Relaxed structures from a DFT study of these cases:
- a regular Si-Si bond with added S near the interface of nitrided SiO2 on Si(001)
- a regular Si-Si bond near the interface of nitrided SiO2 on Si(001)

They can include metastable forms and reference structures, such as a clean host or a free molecule. Learned potentials proposed many of the starting structures, and made any amorphous part.

A periodic cell (H5N9O79SSi169), relaxed in r2SCAN:
263
Lattice="12.1738 0 0 0 12.1738 0 0.1774 0.0424 29.7856" pbc="T T T"
O 0.756 5.771 0.132
O 4.865 9.85 0.17
O 7.22 2.594 0.304
Si 10.7 11.725 0.34
Si 1.615 0.29 0.372
Si 4.044 5.388 0.548
Si 8.768 3.052 0.556
O 1.305 3.413 0.638
Si 10.778 7.883 0.602
Si 6.363 10.369 0.611
Si 5.786 1.914 0.662
Si 8.498 6.995 0.731
Si 3.421 9.279 0.727
Si 0.086 6.341 1.559
Si 9.798 1.266 1.735
Si 1.421 2.213 1.747
Si 10.95 9.879 1.813
Si 4.863 3.668 1.897
Si 8.621 4.966 1.888
Si 3.768 7.292 1.877
Si 7.357 8.647 1.901
Si 6.11 0.04 2.002
Si 2.425 10.939 1.969
Si 11.652 1.848 3.099
Si 10.572 5.442 3.09
Si 1.85 6.758 3.124
Si 8.034 0.621 3.215
Si 3.09 2.976 3.248
Si 6.746 4.327 3.196
Si 5.568 7.922 3.242
Si 9.171 9.288 3.246
Si 0.602 10.307 3.248
Si 4.247 11.646 3.3
Si 9.869 7.331 4.442
Si 0.045 0.034 4.528
Si 7.389 2.48 4.531
Si 11.067 3.652 4.523
Si 2.441 4.888 4.486
Si 6.16 6.11 4.599
Si 1.262 8.511 4.586
Si 4.907 9.765 4.568
Si 3.713 1.255 4.685
Si 8.586 11.034 4.659
Si 1.849 0.632 5.948
Si 5.586 1.868 5.947
Si 9.218 3.083 5.887
Si 0.674 4.281 5.913
Si 4.282 5.494 5.88
Si 8.041 6.726 5.864
Si 11.613 7.922 5.918
Si 3.096 9.14 5.927
Si 6.73 10.388 5.939
Si 10.438 11.62 5.956
Si 7.392 8.54 7.245
Si 6.15 0.033 7.308
Si 9.816 1.274 7.284
Si 1.274 2.475 7.295
Si 4.93 3.697 7.275
Si 8.614 4.911 7.258
Si 0.058 6.105 7.275
Si 3.703 7.307 7.275
Si 11.033 9.762 7.281
Si 2.489 10.973 7.278
Si 7.996 0.635 8.636
Si 3.11 3.075 8.645
Si 6.767 4.32 8.619
Si 10.419 5.517 8.643
Si 1.881 6.708 8.646
Si 5.557 7.922 8.604
Si 9.196 9.16 8.63
Si 0.686 10.359 8.642
Si 4.309 11.594 8.643
Si 11.629 1.876 8.656
Si 0.074 0.024 9.98
Si 3.691 1.243 10.003
Si 7.38 2.474 9.96
Si 11.04 3.71 10.005
Si 2.517 4.899 10.026
Si 6.162 6.133 10.011
Si 9.798 7.341 10.005
Si 1.285 8.538 10.005
Si 4.936 9.745 9.97
Si 8.597 10.98 9.998
Si 5.548 1.856 11.301
Si 9.2 3.104 11.321
Si 6.756 10.358 11.333
Si 10.439 11.584 11.34
Si 1.869 0.623 11.379
Si 0.692 4.283 11.383
Si 4.343 5.543 11.395
Si 7.979 6.736 11.388
Si 11.621 7.966 11.359
Si 3.124 9.126 11.353
Si 6.119 0.021 12.647
Si 9.857 1.279 12.629
Si 4.991 3.676 12.674
Si 8.592 4.891 12.729
Si 0.088 6.146 12.69
Si 7.361 8.567 12.75
Si 11.015 9.783 12.749
Si 2.476 10.932 12.7
Si 1.279 2.445 12.763
Si 3.74 7.368 12.805
Si 7.997 0.685 13.881
Si 3.196 3.049 14.018
Si 10.453 5.516 14.023
Si 4.296 11.554 14.022
Si 11.594 1.832 14.124
Si 6.775 4.258 14.108
Si 1.863 6.736 14.114
Si 9.175 9.211 14.111
Si 0.684 10.315 14.121
Si 5.583 7.981 14.193
Si 2.549 4.853 15.347
Si 8.499 11.147 15.343
Si 3.764 1.209 15.37
Si 7.396 2.37 15.383
Si 9.796 7.304 15.366
Si 11.033 3.753 15.454
Si 6.165 6.048 15.498
Si 4.956 9.879 15.545
Si 12.238 12.121 15.478
Si 1.205 8.501 15.573
Si 5.741 1.282 16.643
Si 1.864 0.896 16.713
Si 9.239 2.953 16.731
Si 0.899 3.888 16.673
Si 4.175 5.82 16.739
Si 7.935 6.965 16.718
Si 6.579 11.217 16.725
Si 10.272 11.779 16.744
Si 3.187 8.889 16.801
Si 11.415 8.02 16.88
H 10.87 9.402 16.88
O 3.718 7.36 17.036
O 7.263 8.485 17.016
O 1.461 2.424 17.186
S 10.645 1.582 17.546
H 5.55 1.861 18
O 0.754 4.867 17.965
O 2.266 12.143 18.012
O 8.607 3.56 18.148
O 4.216 5.164 18.239
N 9.887 11.018 18.277
N 3.002 9.491 18.442
O 0.389 10.399 18.436
N 7.121 10.782 18.384
Si 7.023 9.066 18.529
Si 1.927 10.78 18.828
Si 8.38 6.626 19.014
O 5.545 8.671 19.021
Si 8.441 11.629 19.093
O 8.181 1.095 19.186
Si 11.178 7.402 19.263
Si 11.175 10.448 19.278
O 8.097 8.22 19.428
Si 8.262 2.707 19.51
Si 0.833 5.167 19.548
O 7.133 5.749 19.538
Si 4.05 8.723 19.607
N 9.93 6.151 19.65
Si 3.781 5.585 19.753
O 0.412 6.729 19.753
O 3.649 7.189 19.952
O 6.798 3.199 20.051
O 2.33 4.936 20.104
N 10.963 8.92 20.124
O 11.858 4.272 20.259
O 1.953 11.027 20.424
O 11.281 11.639 20.392
Si 6.507 4.706 20.596
O 8.685 11.188 20.639
Si 10.342 4.743 20.671
O 4.917 4.953 20.72
N 9.351 3.261 20.767
O 4.04 9.614 20.969
Si 10.041 11.641 21.439
Si 2.91 10.565 21.643
Si 10.715 8.952 21.851
O 7.328 5.02 21.964
O 9.828 0.872 22.111
O 10.486 5.308 22.207
Si 9.289 2.374 22.293
O 9.414 8.12 22.315
O 3.467 11.928 22.304
O 10.429 10.45 22.436
O 12.022 8.444 22.662
O 2.155 9.691 22.761
O 7.826 2.222 23.019
O 5.835 0.48 23.098
O 10.356 2.997 23.32
Si 7.018 5.649 23.417
Si 10.975 4.471 23.509
O 5.422 5.512 23.485
Si 4.294 0.302 23.565
O 0.41 4.414 23.599
O 7.379 7.219 23.595
Si 0.955 9.1 23.646
Si 8.704 8.145 23.782
Si 6.977 1.219 23.987
O 2.873 5.244 24.022
O 3.843 1.759 24.155
O 8.375 9.647 24.324
O 7.926 0.078 24.577
O 7.766 4.776 24.561
O 1.458 7.918 24.627
O 0.384 10.281 24.578
Si 1.546 4.629 24.717
Si 4.348 5.423 24.656
H 9.594 7.507 24.744
O 4.128 11.382 24.749
O 10.357 5.037 24.888
O 10.293 11.441 25.086
O 6.176 1.955 25.233
Si 8.735 10.996 25.162
Si 4.616 2.448 25.436
O 4.638 4.07 25.499
O 4.508 6.776 25.527
O 1.863 3.286 25.551
Si 8.972 4.642 25.64
Si 11.669 10.924 25.748
O 1.05 5.639 25.855
O 5.35 9.38 25.896
Si 0.894 7.216 25.973
O 11.499 7.463 26.227
Si 4.341 10.637 26.151
O 9.057 3.144 26.251
Si 5.262 7.855 26.476
O 0.358 12.067 26.491
O 2.965 9.98 26.723
O 8.368 10.767 26.717
O 6.745 7.356 26.802
N 3.763 2.034 26.897
O 8.734 5.659 26.853
O 11.266 9.896 26.923
Si 2.285 2.932 27.077
O 1.705 7.736 27.258
O 9.217 8.207 27.276
Si 10.815 8.416 27.332
O 4.841 11.734 27.253
O 10.795 1.49 27.482
Si 8.154 7.01 27.492
Si 9.394 2.271 27.583
Si 2.863 8.718 27.747
Si 12.243 0.85 27.769
H 7.265 1.351 27.779
O 1.15 2.03 27.753
O 4.302 7.952 27.783
N 8.23 1.055 27.851
Si 4.205 0.839 28.047
O 2.345 4.251 28.043
Si 8.441 11.557 28.128
O 9.537 3.32 28.831
O 11.358 8.095 28.805
O 9.859 11.335 28.907
O 2.945 0.407 28.973
O 5.346 1.476 29.005
O 7.29 10.862 29.028
O 7.938 6.784 29.064
H 5.132 5.63 29.175
N 0.212 0.108 29.349
O 2.555 9.179 29.252
Si 2.102 4.705 29.6

A periodic cell (H5N9O79SSi169), relaxed in HSE06:
263
Lattice="12.1738 0 0 0 12.1738 0 0.1774 0.0424 29.7856" pbc="T T T"
O 0.743 5.754 0.159
O 4.876 9.837 0.19
O 7.216 2.592 0.334
Si 10.701 11.734 0.349
Si 1.612 0.296 0.381
Si 8.763 3.051 0.575
Si 4.028 5.381 0.573
Si 10.773 7.884 0.622
Si 6.368 10.367 0.627
Si 5.781 1.914 0.676
O 1.297 3.402 0.662
Si 3.428 9.274 0.736
Si 8.501 6.99 0.752
Si 0.078 6.338 1.577
Si 9.796 1.266 1.751
Si 1.415 2.207 1.77
Si 10.945 9.885 1.823
Si 4.86 3.665 1.915
Si 8.618 4.962 1.909
Si 3.761 7.289 1.894
Si 7.355 8.644 1.914
Si 6.104 0.038 2.015
Si 2.424 10.936 1.97
Si 11.646 1.846 3.116
Si 10.569 5.441 3.103
Si 1.843 6.759 3.138
Si 8.03 0.618 3.225
Si 6.742 4.324 3.21
Si 3.087 2.972 3.263
Si 5.565 7.919 3.253
Si 9.169 9.29 3.254
Si 0.601 10.306 3.254
Si 4.24 11.645 3.308
Si 9.866 7.331 4.447
Si 0.043 0.03 4.536
Si 7.386 2.476 4.539
Si 11.066 3.652 4.534
Si 2.439 4.887 4.494
Si 6.157 6.108 4.609
Si 1.258 8.512 4.594
Si 4.903 9.763 4.573
Si 3.71 1.251 4.696
Si 8.582 11.033 4.667
Si 9.215 3.082 5.893
Si 0.673 4.28 5.92
Si 4.279 5.492 5.885
Si 8.04 6.725 5.867
Si 11.608 7.923 5.922
Si 3.094 9.139 5.931
Si 6.726 10.386 5.943
Si 1.845 0.629 5.954
Si 5.585 1.865 5.953
Si 10.436 11.617 5.961
Si 7.389 8.539 7.245
Si 6.148 0.031 7.311
Si 9.815 1.273 7.286
Si 1.273 2.473 7.298
Si 4.928 3.695 7.277
Si 8.611 4.91 7.259
Si 0.055 6.104 7.276
Si 3.7 7.305 7.276
Si 11.029 9.76 7.283
Si 2.487 10.97 7.28
Si 7.995 0.633 8.634
Si 3.109 3.072 8.646
Si 6.764 4.318 8.617
Si 10.417 5.516 8.641
Si 1.879 6.706 8.644
Si 5.555 7.919 8.602
Si 9.192 9.158 8.628
Si 0.684 10.356 8.641
Si 4.307 11.591 8.643
Si 11.627 1.875 8.655
Si 0.074 0.021 9.975
Si 3.69 1.24 9.999
Si 7.379 2.472 9.955
Si 11.039 3.709 10.001
Si 2.514 4.897 10.022
Si 6.159 6.13 10.006
Si 9.795 7.338 10
Si 1.283 8.535 10
Si 4.935 9.742 9.964
Si 8.595 10.977 9.993
Si 5.548 1.854 11.294
Si 9.199 3.104 11.314
Si 11.619 7.963 11.35
Si 3.123 9.121 11.344
Si 6.754 10.356 11.325
Si 10.438 11.58 11.33
Si 1.869 0.619 11.372
Si 0.69 4.281 11.378
Si 4.339 5.541 11.388
Si 7.977 6.732 11.38
Si 6.118 0.018 12.638
Si 9.858 1.276 12.614
Si 4.989 3.674 12.664
Si 8.591 4.889 12.722
Si 0.085 6.145 12.681
Si 7.359 8.563 12.736
Si 11.015 9.779 12.737
Si 2.476 10.927 12.688
Si 1.277 2.441 12.753
Si 3.737 7.365 12.797
Si 7.999 0.682 13.863
Si 3.194 3.044 14.005
Si 10.452 5.516 14.016
Si 4.296 11.548 14.009
Si 11.592 1.826 14.11
Si 6.773 4.256 14.094
Si 1.859 6.733 14.104
Si 9.174 9.205 14.092
Si 0.686 10.308 14.106
Si 5.583 7.979 14.179
Si 2.543 4.848 15.332
Si 8.501 11.139 15.318
Si 3.761 1.201 15.353
Si 7.391 2.365 15.361
Si 11.03 3.743 15.433
Si 9.791 7.307 15.356
Si 6.164 6.049 15.48
Si 4.957 9.874 15.53
Si 12.239 12.116 15.458
Si 1.203 8.499 15.562
Si 5.742 1.268 16.615
Si 1.861 0.888 16.696
Si 9.235 2.942 16.705
Si 0.894 3.876 16.655
Si 4.171 5.822 16.716
Si 7.929 6.967 16.709
Si 6.587 11.208 16.697
Si 10.274 11.765 16.717
Si 3.188 8.888 16.79
Si 11.408 8.035 16.864
H 10.868 9.421 16.856
O 3.719 7.361 17.009
O 7.247 8.478 17.008
O 1.458 2.415 17.162
S 10.652 1.572 17.486
O 0.744 4.852 17.945
H 5.551 1.843 17.972
O 2.259 12.134 17.991
O 8.624 3.553 18.127
O 4.215 5.167 18.213
N 9.898 11.023 18.256
N 3.006 9.49 18.43
O 0.395 10.383 18.432
N 7.136 10.785 18.353
Si 7.023 9.072 18.516
Si 1.93 10.776 18.818
Si 8.379 6.629 19.004
O 5.548 8.703 19.025
Si 8.452 11.637 19.064
O 8.2 1.102 19.154
Si 11.172 7.405 19.247
Si 11.176 10.444 19.262
O 8.093 8.22 19.41
Si 8.272 2.71 19.489
Si 0.83 5.169 19.522
O 7.145 5.747 19.539
N 9.93 6.156 19.638
Si 4.051 8.725 19.599
Si 3.784 5.584 19.727
O 0.408 6.73 19.714
O 3.666 7.186 19.928
O 6.808 3.199 20.026
O 2.328 4.947 20.073
N 10.954 8.919 20.111
O 11.858 4.282 20.243
O 1.966 11.034 20.41
O 11.288 11.634 20.372
Si 6.508 4.699 20.582
O 8.69 11.203 20.61
Si 10.345 4.748 20.66
O 4.917 4.942 20.689
N 9.351 3.269 20.752
O 4.023 9.598 20.97
Si 10.044 11.649 21.41
Si 2.901 10.56 21.639
Si 10.702 8.963 21.836
O 7.307 5.005 21.962
O 9.844 0.883 22.074
O 10.494 5.301 22.197
Si 9.291 2.374 22.276
O 9.403 8.138 22.31
O 3.465 11.913 22.312
O 10.415 10.461 22.412
O 12.006 8.463 22.651
O 2.133 9.695 22.753
O 7.835 2.202 23.007
O 5.827 0.483 23.089
O 10.355 2.995 23.305
Si 7.008 5.647 23.41
Si 10.968 4.467 23.505
O 5.411 5.53 23.477
Si 4.293 0.29 23.57
O 0.4 4.417 23.621
O 7.386 7.211 23.584
Si 0.932 9.114 23.642
Si 8.697 8.152 23.776
Si 6.971 1.214 23.975
O 2.866 5.256 24.027
O 3.832 1.739 24.165
O 8.357 9.644 24.334
O 7.905 0.07 24.578
O 7.747 4.773 24.558
O 1.416 7.934 24.63
O 0.367 10.299 24.571
Si 1.544 4.641 24.727
Si 4.345 5.427 24.651
H 9.598 7.52 24.733
O 4.149 11.369 24.754
O 10.33 5.03 24.874
O 10.271 11.431 25.089
O 6.169 1.955 25.214
Si 8.714 10.993 25.17
Si 4.611 2.445 25.43
O 4.636 4.065 25.476
O 4.518 6.769 25.533
O 1.871 3.303 25.563
Si 8.952 4.641 25.638
Si 11.647 10.92 25.749
O 1.059 5.654 25.863
O 5.345 9.375 25.923
Si 0.876 7.227 25.98
Si 4.343 10.639 26.164
O 9.048 3.154 26.269
O 11.482 7.438 26.254
Si 5.252 7.849 26.492
O 0.323 12.059 26.506
O 2.968 9.988 26.735
O 8.357 10.781 26.729
O 8.71 5.662 26.843
O 6.727 7.356 26.847
N 3.769 2.047 26.903
O 11.251 9.876 26.908
Si 2.287 2.935 27.085
O 1.682 7.767 27.257
O 9.203 8.199 27.284
Si 10.799 8.406 27.344
O 4.827 11.745 27.261
O 10.797 1.517 27.498
Si 8.145 7.003 27.509
Si 9.39 2.284 27.6
O 1.155 2.017 27.737
Si 12.233 0.854 27.776
H 7.269 1.359 27.801
O 4.277 7.938 27.783
Si 2.854 8.725 27.753
N 8.233 1.063 27.869
Si 4.203 0.853 28.057
O 2.335 4.238 28.071
Si 8.444 11.566 28.142
O 11.332 8.106 28.824
O 9.526 3.324 28.852
O 9.864 11.35 28.913
O 2.946 0.434 28.991
O 5.343 1.485 29.017
O 7.96 6.766 29.081
O 7.306 10.87 29.055
H 5.11 5.628 29.2
O 2.565 9.18 29.26
N 0.21 0.122 29.36
Si 2.088 4.692 29.626
